Relaxed point defects in ZnGeGa2P4 (I-42m)

Each is one defect in a periodic cell, named by the atoms that it adds and removes. Nearby atoms may have rearranged, and its site needn't be the most stable one. Unless it was free, the lattice is the bulk crystal's, which may come from another functional.

One P vacancy (Ga12Ge6P23Zn6, charge -3), loosely relaxed in r2SCAN:
47
Lattice="2.7253 -8.1758 -5.4061 2.7253 8.1758 -5.4061 8.1758 -2.7253 5.4061" pbc="T T T"
Ga 5.451 -2.696 -8.134
Ga 7.941 0.269 -8
P 4.251 1.346 -6.868
P 4.132 -4.044 -6.772
P 6.803 -1.387 -6.69
Zn 2.832 2.711 -5.494
Zn 2.711 -2.761 -5.376
Zn 8.192 -2.745 -5.354
Zn 13.513 -2.602 -5.353
Ge 5.401 -0.037 -5.398
Ge 5.23 -5.542 -5.242
P 6.776 -4.087 -4.065
P 12.201 -4.103 -4.096
P 9.594 -1.334 -4.063
P 6.79 1.352 -4.079
P 4.125 4.138 -4.099
P 4.086 -1.37 -4.006
Ga 3.209 -6.583 -3.454
Ga 8.119 -5.431 -2.69
Ga 10.915 -2.724 -2.654
Ga 2.74 0.037 -2.671
Ga 8.184 0.015 -2.722
Ga 5.431 2.733 -2.708
Ga 5.442 -2.77 -2.629
P 9.495 -9.467 -1.404
P 3.99 -4.124 -1.415
P 9.559 1.392 -1.371
P 6.836 4.094 -1.361
P 6.841 -6.805 -1.263
P 9.507 -4.075 -1.319
P 1.352 -1.276 -1.263
P 6.818 -1.332 -1.323
P 4.03 1.463 -1.313
Ge 8.26 -8.09 0.046
Zn 5.417 -5.365 -0.015
Ge 2.791 -2.688 -0.039
Ge 8.168 -2.7 0.01
Zn 5.369 0.027 0.004
Ge 8.157 2.704 -0.01
P 9.565 -1.337 1.314
P 6.778 1.375 1.341
P 6.835 -4.049 1.378
P 3.93 -1.226 1.401
P 9.742 -6.986 1.453
Ga 8.309 -5.458 2.699
Ga 5.392 -2.627 2.66
Ga 8.209 0.064 2.692

One P vacancy (Ga12Ge6P23Zn6, charge +1), loosely relaxed in r2SCAN:
47
Lattice="2.7253 -8.1758 -5.4061 2.7253 8.1758 -5.4061 8.1758 -2.7253 5.4061" pbc="T T T"
Ga 5.459 -2.793 -8.068
Ga 8.308 -0.092 -8.051
Ga 5.251 2.916 -7.957
P 6.788 -1.314 -6.786
P 4.094 1.325 -6.765
P 4.135 -4.165 -6.686
Zn 2.773 -2.711 -5.465
Zn 8.168 -2.733 -5.433
Ge 5.468 0.016 -5.392
Ge 10.885 -0.012 -5.425
Zn 2.728 2.739 -5.405
Zn 8.172 2.727 -5.399
Ge 5.445 5.444 -5.394
Ge 5.298 -5.668 -5.192
P 6.77 -4.126 -4.11
P 4.111 -1.345 -4.078
P 9.539 -1.344 -4.082
P 6.808 1.365 -4.05
P 4.114 4.089 -4.058
P 12.253 -4.142 -4.018
Ga 8.193 -5.403 -2.754
Ga 5.498 -2.716 -2.746
Ga 10.884 -2.725 -2.735
Ga 2.78 0.038 -2.711
Ga 8.183 0.009 -2.707
Ga 5.436 2.714 -2.67
P 9.542 -9.492 -1.361
P 6.837 -6.776 -1.367
P 4.107 -4.058 -1.357
P 9.543 -4.07 -1.364
P 1.424 -1.368 -1.362
P 6.849 -1.377 -1.357
P 9.548 1.378 -1.356
P 6.835 4.084 -1.352
P 4.058 1.391 -1.3
Zn 10.719 5.248 -0.178
Zn 5.486 0.023 -0.059
Ge 8.209 -2.711 -0.019
Ge 8.179 2.718 -0.018
P 9.523 -6.786 1.276
P 6.84 -4.055 1.314
P 4.118 -1.37 1.292
P 9.545 -1.368 1.344
P 6.836 1.379 1.328
Ga 8.17 -5.423 2.7
Ga 5.471 -2.732 2.705
Ga 8.218 0.041 2.696

One P vacancy (Ga12Ge6P23Zn6, charge -1), relaxed in r2SCAN:
47
Lattice="2.7253 -8.1758 -5.4061 2.7253 8.1758 -5.4061 8.1758 -2.7253 5.4061" pbc="T T T"
Ga 5.475 -2.712 -8.109
Ga 7.805 0.353 -8.057
Ga 5.773 2.36 -8.044
P 4.158 -4.085 -6.785
P 6.797 -1.341 -6.722
P 4.11 1.326 -6.692
Ge 5.221 -5.707 -5.358
Zn 2.745 -2.796 -5.423
Zn 8.154 -2.761 -5.388
Ge 5.422 -0.061 -5.355
Zn 2.742 2.749 -5.397
P 6.725 -4.182 -4.146
P 12.266 -4.064 -4.059
P 9.558 -1.369 -4.053
P 6.835 1.332 -4.087
P 4.131 4.129 -4.076
P 4.084 -1.409 -4.033
Ga 8.141 -5.419 -2.743
Ga 5.49 -2.787 -2.718
Ga 10.906 -2.724 -2.663
Ga 2.79 0.044 -2.726
Ga 8.178 -0.008 -2.697
Ga 5.491 2.721 -2.743
P 9.528 -9.442 -1.39
P 1.439 -1.362 -1.372
P 4.103 1.441 -1.397
P 9.551 1.386 -1.358
P 6.838 4.11 -1.372
P 6.837 -6.807 -1.345
P 4.103 -4.083 -1.323
P 9.526 -4.107 -1.333
P 6.815 -1.383 -1.334
Zn 10.738 5.31 -0.233
Ge 8.193 -8.161 0.03
Zn 5.504 -5.426 0.021
Ge 2.766 -2.687 0.014
Ge 8.186 -2.726 -0.007
Zn 5.405 0.033 -0.041
Ge 8.188 2.754 -0.03
P 9.533 -1.361 1.335
P 6.817 1.404 1.301
P 9.696 -6.987 1.397
P 6.849 -4.049 1.383
P 3.926 -1.178 1.387
Ga 8.27 -5.5 2.684
Ga 5.395 -2.616 2.677
Ga 8.218 0.09 2.666

One P vacancy (Ga12Ge6P23Zn6, charge -2, atomic moments summing to 0.5 μB), loosely relaxed in r2SCAN:
47
Lattice="2.7253 -8.1758 -5.4061 2.7253 8.1758 -5.4061 8.1758 -2.7253 5.4061" pbc="T T T"
Ga 5.734 2.154 -8.307
Ga 5.459 -2.711 -8.104
P 4.137 -4.095 -6.779
P 6.801 -1.337 -6.735
P 4.112 1.317 -6.727
Ge 5.267 -5.702 -5.358
Zn 2.729 -2.804 -5.403
Zn 8.164 -2.738 -5.389
Ge 5.413 -0.056 -5.375
Zn 2.752 2.739 -5.413
Zn 2.77 -7.98 -5.275
P 6.756 -4.165 -4.132
P 12.275 -4.057 -4.068
P 9.566 -1.36 -4.053
P 6.816 1.33 -4.087
P 4.123 4.132 -4.088
P 4.08 -1.406 -4.035
Ga 5.119 -7.846 -2.707
Ga 8.138 -5.439 -2.729
Ga 5.466 -2.812 -2.714
Ga 10.9 -2.749 -2.664
Ga 2.762 0.015 -2.705
Ga 8.174 -0.007 -2.706
Ga 5.48 2.733 -2.748
P 4.051 -4.181 -1.428
P 4.118 1.413 -1.411
P 9.544 1.388 -1.354
P 6.832 4.115 -1.373
P 9.555 -9.463 -1.343
P 6.827 -6.82 -1.341
P 9.519 -4.115 -1.328
P 6.81 -1.396 -1.344
P 1.377 -1.278 -1.274
Ge 2.762 -2.722 -0.053
Ge 8.205 -8.133 0.026
Zn 5.471 -5.422 -0.009
Ge 8.186 -2.724 -0.008
Zn 5.417 0.021 -0.033
Ge 8.195 2.769 -0.027
P 9.538 -1.364 1.331
P 6.824 1.404 1.303
P 9.662 -6.959 1.435
P 6.828 -4.041 1.361
P 3.937 -1.229 1.353
Ga 8.254 -5.432 2.729
Ga 5.42 -2.612 2.7
Ga 8.196 0.066 2.678

One P vacancy (Ga12Ge6P23Zn6, charge -4, atomic moments summing to 0.5 μB), loosely relaxed in r2SCAN:
47
Lattice="2.7253 -8.1758 -5.4061 2.7253 8.1758 -5.4061 8.1758 -2.7253 5.4061" pbc="T T T"
Ga 5.436 -2.712 -8.112
Ga 7.947 0.231 -8.089
P 4.246 1.364 -6.857
P 4.12 -4.066 -6.736
P 6.805 -1.387 -6.701
Zn 2.82 2.705 -5.484
Zn 8.205 -2.733 -5.377
Ge 5.393 -0.038 -5.413
Zn 2.723 -7.968 -5.23
Ge 5.242 -5.581 -5.205
P 6.813 -4.097 -4.089
P 12.225 -4.077 -4.082
P 9.589 -1.327 -4.059
P 6.798 1.35 -4.102
P 4.113 4.132 -4.09
P 4.091 -1.384 -4.01
Ga 3.392 -6.362 -3.412
Ga 8.12 -5.441 -2.684
Ga 5.434 -2.831 -2.666
Ga 2.735 0.009 -2.662
Ga 8.165 0.011 -2.719
Ga 5.441 2.722 -2.722
Ga 10.926 -2.706 -2.646
P 3.957 -4.261 -1.557
P 9.535 1.397 -1.358
P 6.848 4.088 -1.363
P 9.515 -9.472 -1.337
P 6.825 -6.837 -1.297
P 9.512 -4.073 -1.32
P 6.796 -1.365 -1.337
P 4.054 1.443 -1.339
P 1.33 -1.279 -1.249
Zn 5.415 -5.379 -0.082
Ge 2.81 -2.736 -0.077
Ge 8.161 -2.702 0.007
Zn 5.37 0.014 0.005
Ge 8.165 2.716 0.014
Ge 8.246 -8.057 0.063
Zn 10.86 -5.496 0.057
P 6.773 -4.019 1.344
P 9.553 -1.346 1.326
P 3.95 -1.256 1.402
P 6.786 1.368 1.35
P 9.629 -6.893 1.495
Ga 8.227 -5.4 2.686
Ga 5.402 -2.6 2.686
Ga 8.2 0.047 2.72

One Zn vacancy (Ga12Ge6P24Zn5, charge -2), relaxed in r2SCAN:
47
Lattice="2.7253 -8.1758 -5.4061 2.7253 8.1758 -5.4061 8.1758 -2.7253 5.4061" pbc="T T T"
Ga 5.397 -2.7 -8.154
P 4.109 -4.115 -6.752
P 6.801 -1.35 -6.779
P 4.109 1.351 -6.766
Ge 5.415 -5.482 -5.36
Zn 2.729 -2.741 -5.409
Zn 8.189 -2.708 -5.422
Ge 5.456 -0.007 -5.422
Zn 2.729 2.72 -5.405
P 4.016 -6.896 -4.178
P 12.332 -4.027 -4.161
P 6.813 -4.089 -4.077
P 4.102 -1.349 -4.06
P 9.574 -1.342 -4.069
P 6.799 1.351 -4.054
P 4.108 4.107 -4.068
Ga 5.413 -8.125 -2.76
Ga 2.783 -5.496 -2.766
Ga 8.168 -5.456 -2.705
Ga 10.95 -2.774 -2.75
Ga 5.453 -2.74 -2.702
Ga 2.684 -0.053 -2.66
Ga 8.197 0 -2.701
Ga 5.444 2.734 -2.688
P 6.81 -6.822 -1.343
P 4.081 -4.098 -1.346
P 9.527 -4.072 -1.348
P 6.832 -1.377 -1.339
P 4.057 1.377 -1.34
P 9.526 1.391 -1.334
P 6.847 4.075 -1.34
P 9.595 -9.604 -1.243
P 1.308 -1.305 -1.24
Ge 8.211 -8.195 -0.056
Ge 2.705 -2.706 -0.055
Zn 5.465 -5.442 0.011
Ge 8.178 -2.734 0.018
Zn 5.435 -0.003 0.006
Ge 8.2 2.75 0.053
P 9.524 -6.835 1.346
P 4.059 -1.386 1.342
P 6.82 1.36 1.347
P 6.829 -4.076 1.379
P 9.524 -1.375 1.365
Ga 8.243 -5.422 2.75
Ga 5.48 -2.662 2.741
Ga 8.122 -0.041 2.756

One Ga vacancy (Ga11Ge6P24Zn6, charge -3), relaxed in r2SCAN:
47
Lattice="2.7253 -8.1758 -5.4061 2.7253 8.1758 -5.4061 8.1758 -2.7253 5.4061" pbc="T T T"
Ga 5.457 -2.741 -8.107
P 4.241 1.419 -6.865
P 6.792 -1.34 -6.752
P 4.116 -4.116 -6.717
Zn 2.807 2.668 -5.491
Ge 5.429 -5.545 -5.365
Zn 8.17 -2.713 -5.403
Ge 5.356 0.003 -5.447
Zn 2.79 -8.105 -5.336
P 6.783 -4.097 -4.071
P 9.571 -1.352 -4.069
P 6.793 1.328 -4.105
P 4.121 4.115 -4.094
P 4.011 -6.655 -3.956
P 12.253 -4.083 -4.048
P 4.108 -1.402 -4.04
Ga 5.373 -8.111 -2.778
Ga 8.14 -5.448 -2.699
Ga 2.733 -0.032 -2.708
Ga 8.179 0.004 -2.73
Ga 5.474 2.722 -2.744
Ga 5.392 -2.806 -2.616
Ga 10.947 -2.674 -2.62
P 3.92 -4.176 -1.46
P 6.778 -6.826 -1.363
P 6.841 -1.384 -1.354
P 4.105 1.375 -1.377
P 9.543 1.385 -1.361
P 9.505 -9.492 -1.299
P 9.523 -4.091 -1.338
P 1.366 -1.369 -1.322
P 6.842 4.082 -1.347
Zn 5.376 -5.383 -0.081
Ge 2.813 -2.743 -0.058
Ge 8.185 -8.061 0.048
Ge 8.176 -2.736 0.008
Zn 5.458 -0.006 -0.007
Ge 8.199 2.721 0.003
Zn 10.831 -5.526 0.085
P 6.802 -4.072 1.344
P 9.546 -1.365 1.334
P 4.064 -1.344 1.362
P 6.831 1.375 1.355
P 9.59 -6.948 1.473
Ga 8.233 -5.474 2.632
Ga 5.465 -2.682 2.701
Ga 8.19 -0.01 2.73

One Ga vacancy (Ga11Ge6P24Zn6, charge -2, atomic moments summing to 0.6 μB), relaxed in r2SCAN:
47
Lattice="2.7253 -8.1758 -5.4061 2.7253 8.1758 -5.4061 8.1758 -2.7253 5.4061" pbc="T T T"
Ga 5.469 -2.73 -8.123
P 4.241 1.429 -6.878
P 4.127 -4.105 -6.742
P 6.785 -1.337 -6.742
Zn 2.807 2.658 -5.479
Zn 2.764 -8.134 -5.371
Ge 5.434 -5.512 -5.378
Zn 2.708 -2.762 -5.369
Zn 8.17 -2.716 -5.397
Ge 5.361 0.021 -5.442
P 6.784 -4.093 -4.06
P 12.254 -4.081 -4.054
P 9.566 -1.366 -4.054
P 6.792 1.33 -4.094
P 4.121 4.11 -4.093
P 4.007 -6.688 -4.011
P 4.117 -1.386 -4.042
Ga 5.37 -8.115 -2.735
Ga 8.144 -5.453 -2.697
Ga 2.734 -0.023 -2.711
Ga 8.177 0.002 -2.722
Ga 5.464 2.725 -2.734
Ga 5.399 -2.793 -2.613
Ga 10.955 -2.687 -2.609
P 3.916 -4.159 -1.47
P 4.096 1.375 -1.369
P 9.508 -9.513 -1.323
P 6.781 -6.814 -1.342
P 9.511 -4.087 -1.338
P 1.391 -1.375 -1.319
P 6.843 -1.385 -1.346
P 9.536 1.37 -1.341
P 6.833 4.077 -1.34
Zn 5.363 -5.391 -0.065
Ge 8.179 -8.121 0.034
Ge 2.816 -2.747 -0.035
Ge 8.175 -2.737 0.022
Zn 5.458 -0.002 -0.008
Ge 8.194 2.725 0.011
P 6.806 -4.098 1.343
P 9.542 -1.364 1.341
P 9.593 -6.89 1.393
P 4.065 -1.33 1.364
P 6.825 1.376 1.351
Ga 8.227 -5.485 2.699
Ga 5.448 -2.702 2.703
Ga 8.186 -0.002 2.723

One Ge vacancy (Ga12Ge5P24Zn6, charge -4), relaxed in r2SCAN:
47
Lattice="2.7253 -8.1758 -5.4061 2.7253 8.1758 -5.4061 8.1758 -2.7253 5.4061" pbc="T T T"
Zn 5.433 0.002 -10.766
Ga 5.595 -2.677 -8.08
Ga 8.12 -0.113 -8.06
Ga 5.326 2.677 -8.061
P 4.138 -4.074 -6.758
P 6.702 -1.252 -6.673
P 4.193 1.245 -6.68
Zn 8.096 -2.669 -5.503
Zn 2.807 2.664 -5.509
Ge 5.45 -5.471 -5.405
Ge 10.86 0.009 -5.389
Ge 5.457 5.412 -5.403
Zn 2.791 -2.648 -5.346
Zn 8.109 2.65 -5.305
P 4.204 -1.252 -4.152
P 6.691 1.226 -4.159
P 6.773 -4.078 -4.059
P 9.488 -1.348 -4.086
P 4.12 4.049 -4.071
P 4.096 -6.798 -4.03
P 12.246 -4.098 -4.01
Ga 2.786 -0.115 -2.757
Ga 8.125 0.109 -2.771
Ga 5.574 2.663 -2.769
Ga 8.156 -5.427 -2.703
Ga 5.322 -2.682 -2.742
Ga 10.94 -2.584 -2.675
Ga 10.907 2.715 -2.689
Ga 8.17 5.444 -2.709
P 6.807 -6.832 -1.359
P 9.542 -4.043 -1.369
P 6.844 -1.384 -1.383
P 4.072 1.385 -1.381
P 9.519 -9.507 -1.342
P 4.064 -4.125 -1.336
P 1.361 -1.372 -1.307
P 9.537 1.37 -1.314
P 6.83 4.088 -1.314
Zn 5.469 0.006 -0.052
Ge 8.188 -2.708 -0.01
Ge 8.21 2.751 0.003
P 9.525 -6.794 1.302
P 6.839 -4.077 1.339
P 4.105 -1.365 1.31
P 9.564 -1.378 1.346
P 6.834 1.383 1.342
Ga 8.218 0.006 2.704

One Ge vacancy (Ga12Ge5P24Zn6, charge -3, atomic moments summing to 0.6 μB), relaxed in r2SCAN:
47
Lattice="2.7253 -8.1758 -5.4061 2.7253 8.1758 -5.4061 8.1758 -2.7253 5.4061" pbc="T T T"
Zn 5.445 0.008 -10.789
Ga 5.532 -2.688 -8.103
Ga 8.134 -0.06 -8.095
Ga 5.387 2.692 -8.091
P 4.122 -4.074 -6.756
P 6.679 -1.224 -6.732
P 4.211 1.233 -6.739
Ge 5.469 -5.457 -5.43
Zn 8.074 -2.64 -5.439
Ge 10.869 0.005 -5.395
Zn 2.823 2.64 -5.431
Ge 5.451 5.416 -5.408
Zn 2.79 -2.655 -5.326
Zn 8.122 2.661 -5.301
P 4.209 -1.249 -4.159
P 6.705 1.24 -4.155
P 4.11 -6.782 -4.064
P 6.768 -4.074 -4.053
P 9.499 -1.336 -4.064
P 12.242 -4.102 -4.047
P 4.132 4.06 -4.048
Ga 2.793 -0.121 -2.755
Ga 8.114 0.102 -2.753
Ga 5.576 2.661 -2.755
Ga 8.158 -5.429 -2.703
Ga 5.321 -2.677 -2.742
Ga 10.924 -2.652 -2.692
Ga 10.909 2.71 -2.683
Ga 8.171 5.447 -2.704
P 6.807 -6.824 -1.351
P 9.532 -4.057 -1.35
P 6.836 -1.391 -1.375
P 4.079 1.378 -1.384
P 9.524 -9.508 -1.344
P 4.075 -4.119 -1.329
P 1.365 -1.374 -1.313
P 9.551 1.345 -1.31
P 6.807 4.108 -1.313
Ge 8.18 -2.708 0.001
Zn 5.462 0.001 -0.043
Ge 8.191 2.737 -0.003
P 9.523 -6.805 1.314
P 6.837 -4.081 1.35
P 4.094 -1.372 1.318
P 6.826 1.38 1.342
P 9.563 -1.391 1.36
Ga 8.212 0.009 2.701

One interstitial P atom (Ga12Ge6P25Zn6, charge +1), loosely relaxed in r2SCAN:
49
Lattice="2.7253 -8.1758 -5.4061 2.7253 8.1758 -5.4061 8.1758 -2.7253 5.4061" pbc="T T T"
Ga 5.386 -2.703 -8.105
Ga 8.161 0.003 -8.112
P 4.42 1.178 -6.94
P 6.864 -1.442 -6.766
P 4.047 -4.067 -6.741
Ge 5.448 -5.422 -5.45
Zn 8.17 -2.743 -5.353
Zn 13.583 -2.714 -5.383
Ge 5.524 -0.121 -5.445
Ge 10.826 0.001 -5.371
Zn 3.674 2.675 -5.425
Zn 8.094 2.691 -5.416
P 4.142 -6.8 -4.132
P 6.734 -4.064 -4.054
P 4.023 -1.318 -4.116
P 6.716 1.337 -4.113
P 12.191 -4.047 -4.003
P 9.491 -1.322 -4.015
P 4.24 4.256 -3.982
Ga 2.836 -5.417 -2.817
Ga 2.684 0.075 -2.765
Ga 8.071 -5.407 -2.671
Ga 5.347 -2.694 -2.738
Ga 7.999 -0.021 -2.746
Ga 5.489 2.741 -2.675
Ga 8.131 5.459 -2.673
Ga 10.816 -2.658 -2.613
Ga 10.885 2.671 -2.626
P 4.063 -4.055 -1.35
P 1.342 -1.328 -1.355
P 4.051 1.419 -1.396
P 9.459 -9.517 -1.291
P 6.769 -6.82 -1.318
P 9.433 -4.057 -1.299
P 6.686 -1.383 -1.342
P 9.242 1.425 -1.306
P 6.793 4.104 -1.294
P 9.745 -0.543 -0.529
Zn 10.813 -5.442 0.01
Ge 7.941 -2.836 0.031
Ge 2.781 -2.623 -0.029
Zn 5.4 0.056 -0.023
Ge 8.066 2.811 0.124
P 9.482 -6.844 1.374
P 6.69 -4.195 1.434
P 9.181 -1.385 1.395
P 4.106 -1.323 1.352
P 6.703 1.431 1.374
Ga 8.005 0.108 2.798

One interstitial P atom (Ga12Ge6P25Zn6, charge +3), relaxed in r2SCAN:
49
Lattice="2.7253 -8.1758 -5.4061 2.7253 8.1758 -5.4061 8.1758 -2.7253 5.4061" pbc="T T T"
Ga 5.456 -2.703 -8.113
Ga 8.162 -0.006 -8.107
P 6.791 -1.341 -6.751
P 4.101 1.353 -6.776
P 4.153 -4.071 -6.718
Zn 2.747 -8.155 -5.388
Ge 5.457 -5.453 -5.387
Zn 2.739 -2.757 -5.398
Zn 8.149 -2.698 -5.425
Ge 5.436 0.003 -5.441
Zn 2.873 2.734 -5.399
Zn 8.166 2.712 -5.426
P 4.118 -6.799 -4.061
P 6.822 -4.085 -4.066
P 9.561 -1.371 -4.102
P 4.089 -1.337 -4.09
P 6.749 1.38 -4.108
P 12.277 -4.05 -4.04
P 4.11 4.136 -4.044
Ga 8.162 0.013 -2.897
Ga 5.375 -2.768 -2.762
Ga 2.755 -5.459 -2.713
Ga 10.893 -2.706 -2.709
Ga 5.448 2.74 -2.713
Ga 8.084 -5.428 -2.642
Ga 2.803 -0.059 -2.629
P 9.577 -4.147 -1.384
P 4.086 1.407 -1.351
P 6.783 4.135 -1.375
P 9.506 -9.553 -1.312
P 6.811 -6.852 -1.334
P 4.08 -4.074 -1.337
P 1.362 -1.371 -1.322
P 6.892 -1.393 -1.323
P 9.454 1.379 -1.326
Ge 8.178 -8.173 0.001
Ge 8.179 -2.936 -0.011
Ge 2.738 -2.722 -0.003
Zn 5.325 -0.007 -0.007
P 8.192 -0.015 0.022
Ge 8.172 2.916 -0.022
P 9.551 -6.855 1.338
P 9.469 -1.394 1.304
P 6.894 1.373 1.294
P 6.786 -4.146 1.382
P 4.067 -1.377 1.356
Ga 8.275 -5.436 2.651
Ga 5.449 -2.708 2.688
Ga 8.187 0.002 2.899

One interstitial P atom (Ga12Ge6P25Zn6, charge -1), loosely relaxed in r2SCAN:
49
Lattice="2.7253 -8.1758 -5.4061 2.7253 8.1758 -5.4061 8.1758 -2.7253 5.4061" pbc="T T T"
Ga 5.448 -2.496 -8.39
Ga 8.198 -0.145 -8.023
P 4.08 1.371 -6.778
P 6.731 -1.429 -6.722
P 3.705 -4.554 -5.965
Zn 8.185 -2.758 -5.426
Ge 5.432 0.025 -5.433
Zn 2.737 -2.613 -5.251
Ge 5.532 -5.537 -5.121
P 12.199 -3.911 -4.254
P 4.143 4.203 -4.221
P 9.538 -1.319 -4.109
P 6.764 1.388 -4.088
P 6.909 -4.088 -3.973
P 4.113 -1.246 -4.014
P 4.157 -6.949 -3.909
Ga 5.484 -2.695 -2.765
Ga 10.883 -2.696 -2.754
Ga 5.37 2.797 -2.774
Ga 2.75 -5.476 -2.722
Ga 8.21 -5.502 -2.675
Ga 8.156 0.034 -2.746
Ga 2.661 0.116 -2.741
Ga 10.863 2.74 -2.698
P 1.839 3.669 -2.495
P 9.585 -9.447 -1.483
P 6.804 4.134 -1.456
P 9.624 -4.171 -1.4
P 4.146 -4.076 -1.43
P 6.845 -1.39 -1.388
P 1.392 -1.345 -1.406
P 9.482 1.414 -1.357
P 4.011 1.453 -1.38
P 6.843 -6.874 -1.338
Zn 5.378 0.004 -0.156
Ge 8.204 -2.836 -0.132
Ge 2.806 -2.708 -0.131
Zn 0.086 0.132 -0.119
Ge 8.119 2.803 -0.086
Ge 8.238 -8.173 -0.027
Zn 5.454 -5.47 -0.037
Zn 10.882 0.036 -0.037
P 6.676 1.456 1.146
P 9.463 -1.437 1.161
P 6.83 -4.098 1.279
P 4.1 -1.366 1.276
P 9.493 -6.818 1.408
Ga 8.014 0.008 2.293
Ga 5.486 -2.694 2.623

One interstitial P atom (Ga12Ge6P25Zn6, charge -3), loosely relaxed in r2SCAN:
49
Lattice="2.7253 -8.1758 -5.4061 2.7253 8.1758 -5.4061 8.1758 -2.7253 5.4061" pbc="T T T"
Ga 5.586 -2.435 -8.262
Ga 5.435 2.717 -8.078
P 6.905 -1.267 -6.685
P 4.085 1.361 -6.689
P 4.606 -3.729 -6.321
Ge 5.471 0.028 -5.379
Ge 10.896 0 -5.369
Ge 5.37 5.388 -5.407
Ge 5.594 -5.441 -5.275
Zn 8.218 -2.708 -5.349
Zn 8.154 2.727 -5.332
Zn 2.787 -2.734 -5.194
P 12.621 -3.717 -4.282
P 4.189 -6.735 -4.014
P 9.585 -1.365 -3.972
P 4.048 -1.208 -4.002
P 6.782 1.368 -3.991
P 4.032 4.073 -4.035
P 6.883 -4.049 -3.945
P 11.573 -6.312 -2.791
Ga 8.208 -5.586 -2.785
Ga 11.134 -2.769 -2.82
Ga 2.549 0.153 -2.796
Ga 5.496 -8.115 -2.651
Ga 5.397 -2.691 -2.732
Ga 10.792 2.734 -2.672
Ga 8.109 5.407 -2.651
Ga 8.154 0.001 -2.614
Ga 5.441 2.766 -2.616
P 10.22 -4.784 -1.894
P 9.491 -9.45 -1.412
P 1.391 -1.38 -1.419
P 3.947 1.37 -1.415
P 6.846 -6.778 -1.279
P 4.069 -4.082 -1.331
P 6.783 -1.442 -1.35
P 9.483 1.405 -1.274
P 6.835 4.058 -1.238
Ge 8.236 -3.001 -0.24
Zn 5.1 -0.279 -0.248
Zn 0.248 0.284 -0.225
Zn 10.792 -0.019 0.049
Ge 8.221 2.728 0.301
P 6.267 1.237 0.925
P 9.281 -1.414 1.207
P 9.498 -6.813 1.4
P 6.777 -4.043 1.365
P 3.959 -1.462 1.365
Ga 7.631 -0.063 2.224

One interstitial P atom (Ga12Ge6P25Zn6, charge +2, atomic moments summing to 0.6 μB), loosely relaxed in r2SCAN:
49
Lattice="2.7253 -8.1758 -5.4061 2.7253 8.1758 -5.4061 8.1758 -2.7253 5.4061" pbc="T T T"
Ga 5.361 -2.679 -8.07
Ga 8.159 0.008 -8.105
P 4.328 1.169 -6.916
P 6.835 -1.401 -6.751
P 4.038 -4.073 -6.74
Ge 5.417 -5.424 -5.427
Zn 8.152 -2.746 -5.366
Zn 13.586 -2.698 -5.389
Ge 5.504 -0.102 -5.396
Ge 10.84 0.003 -5.399
Zn 3.704 2.747 -5.405
Zn 8.104 2.698 -5.406
P 4.112 -6.802 -4.094
P 6.731 -4.072 -4.059
P 4.022 -1.339 -4.101
P 9.499 -1.33 -4.051
P 6.711 1.365 -4.077
P 12.207 -4.052 -4.024
P 4.233 4.3 -3.94
Ga 2.799 -5.406 -2.782
Ga 8.013 -0.04 -2.768
Ga 8.064 -5.42 -2.68
Ga 5.354 -2.715 -2.734
Ga 10.785 -2.716 -2.672
Ga 2.713 0.05 -2.743
Ga 10.912 2.688 -2.663
Ga 8.134 5.468 -2.672
Ga 5.472 2.757 -2.636
P 1.335 -1.322 -1.352
P 4.033 1.421 -1.37
P 9.48 -9.516 -1.314
P 6.765 -6.818 -1.317
P 4.052 -4.054 -1.328
P 9.432 -4.078 -1.31
P 6.692 -1.389 -1.339
P 9.298 1.415 -1.315
P 6.813 4.102 -1.287
P 9.754 -0.615 -0.635
Zn 10.816 -5.448 0.004
Ge 7.954 -2.847 0.011
Ge 2.78 -2.603 -0.021
Zn 5.401 0.051 -0.019
Ge 8.079 2.793 0.125
P 9.484 -6.848 1.359
P 6.7 -4.175 1.433
P 9.246 -1.385 1.357
P 4.105 -1.317 1.361
P 6.707 1.424 1.368
Ga 8.029 0.104 2.765

One interstitial P atom (Ga12Ge6P25Zn6, charge -2, atomic moments summing to 0.5 μB), loosely relaxed in r2SCAN:
49
Lattice="2.7253 -8.1758 -5.4061 2.7253 8.1758 -5.4061 8.1758 -2.7253 5.4061" pbc="T T T"
Ga 5.605 -2.476 -8.235
Ga 5.426 2.717 -8.076
P 6.918 -1.256 -6.706
P 4.073 1.351 -6.704
P 4.615 -3.655 -6.275
Zn 8.216 -2.718 -5.373
Ge 5.467 0.026 -5.396
Ge 10.888 0.003 -5.384
Ge 5.391 5.426 -5.423
Ge 5.581 -5.447 -5.306
Zn 8.152 2.738 -5.346
Zn 2.759 -2.695 -5.126
P 12.541 -3.809 -4.253
P 4.063 4.085 -4.055
P 4.152 -6.74 -4.042
P 6.869 -4.053 -3.965
P 9.581 -1.37 -3.994
P 4.071 -1.195 -3.975
P 6.791 1.359 -4.016
Ga 8.195 -5.555 -2.769
Ga 11.078 -2.786 -2.795
Ga 2.557 0.147 -2.78
Ga 5.494 -8.1 -2.68
Ga 5.413 -2.689 -2.719
Ga 10.795 2.742 -2.683
Ga 5.45 2.755 -2.651
Ga 8.105 5.41 -2.681
P 11.538 -6.377 -2.646
Ga 8.154 -0.013 -2.647
P 10.17 -4.773 -1.82
P 9.465 -9.491 -1.395
P 1.38 -1.372 -1.417
P 6.804 -1.434 -1.351
P 3.958 1.391 -1.429
P 6.834 -6.773 -1.295
P 4.065 -4.073 -1.338
P 9.494 1.384 -1.3
P 6.833 4.051 -1.274
Zn 5.173 -0.207 -0.265
Ge 8.253 -2.982 -0.234
Zn 0.182 0.219 -0.19
Zn 10.81 -0.016 0.048
Ge 8.217 2.706 0.205
P 6.369 1.278 0.967
P 9.305 -1.406 1.22
P 6.786 -4.041 1.348
P 3.995 -1.413 1.341
P 9.485 -6.822 1.405
Ga 7.657 -0.116 2.28
